Relaxed crystal structures

Al2VO4 (Pnma), relaxed in r2SCAN+U:
{"group": "Pbnm", "cell": {"a": 4.785, "b": 10.263, "c": 5.826}, "sites": [["Al", "4a", 0, 0, 0], ["V", "4c", 0.996, 0.2681, 0.25], ["Al", "4c", 0.4307, 0.0865, 0.25], ["O", "4c", 0.7917, 0.0786, 0.25], ["O", "4c", 0.2685, 0.4369, 0.25], ["O", "8d", 0.2452, 0.147, 0.012]]}

Al2VO4 (P-4m2), relaxed in r2SCAN+U:
{"group": "P-4m2", "cell": {"a": 5.79, "c": 8.003}, "sites": [["V", "4j", 0.2519, 0, 0.1164], ["Al", "4k", 0.2504, 0.5, 0.6275], ["Al", "1d", 0, 0, 0.5], ["Al", "1b", 0.5, 0.5, 0], ["Al", "2g", 0, 0.5, 0.2663], ["O", "4j", 0.2532, 0, 0.8537], ["O", "4k", 0.2717, 0.5, 0.3899], ["O", "4j", 0.2758, 0, 0.3878], ["O", "4k", 0.2644, 0.5, 0.8574]]}
